Trigonal Li2TeI6 from first principles

This crystal was modelled from Ag2TeI6 (P-31m; itself a constructed crystal) by replacing Ag by Li.

We optimised the atoms and lattice with plane-wave HSE06+D3 in VASP, keeping the symmetry. For comparison we relaxed it with r2SCAN+D3(BJ) (our DFT code), the machine-learned potential MACE-MPA-0+D3(BJ) and r2SCAN+rVV10 (our DFT code).

Computing times, on virtual CPUs of a shared AMD EPYC server
Method | k-points | One run
HSE06+D3 (VASP) | 2×2×2 | not given
r2SCAN+D3(BJ) (our DFT code) | 4×4×4 | 32 s on 1 CPU
r2SCAN+rVV10 (our DFT code) | 4×4×4 | 26 s on 1 CPU
DD-RSH-CAM (VASP) | 2×2×2 | not given
MACE-MPA-0+D3(BJ) | n/a | under 1 s on 1 CPU
One run is the wall time to compute the 9-atom cell from scratch, at fixed geometry with those k-points, plus any analysis of its bands, orbitals and charges, which differs between methods. One run of DD-RSH-CAM (VASP) leaves out the run for its permittivity. Semilocal runs correct the energies, forces and stresses of HSE06+D3 (VASP) for a coarse k-mesh, and a single run's time leaves them out.

Spin-orbit coupling is left out of the properties listed below, though the crystal holds I and Te. The formation energy's elemental references include the I2 molecule. HSE06+D3 (VASP): In tests on layered crystals, this functional mostly had a layer's own lattice within 1%, but put the layers 2 to 3% too far apart. The HSE06+D3 k-mesh is coarse, which can put its gap about 0.1 eV off.

{"space_group": "P-31m (No. 162)", "abc_angstrom": [7.283, 7.283, 7.076], "angles": [90, 90, 120], "sites": [["Li", "2c", 0.3333, 0.6667, 0], ["Te", "1a", 0, 0, 0], ["I", "6k", 0, 0.3294, 0.2384]]}

Li has 6 I at 2.97 Å; Te has 6 I at 2.93 Å.

At 0 K, HSE06+D3 finds no imaginary vibration at the zone centre.

Property | HSE06+D3 | r2SCAN+D3(BJ) | MACE-MPA-0+D3(BJ) | r2SCAN+rVV10
Band gap (eV) | 2.54 | 1.99 | n/a | 1.95
Formation energy (eV/atom) | n/a | −0.955 | −0.954 | −0.971
Volume per atom (Å³) | 36.11 | 35.19 | 34.67 | 34.96
Bulk modulus (GPa) | n/a | n/a | 14 | n/a
Shear modulus (GPa) | n/a | n/a | 7 | n/a
Highest TO phonon at Γ (cm⁻¹) | 241 | 239 | 226 | n/a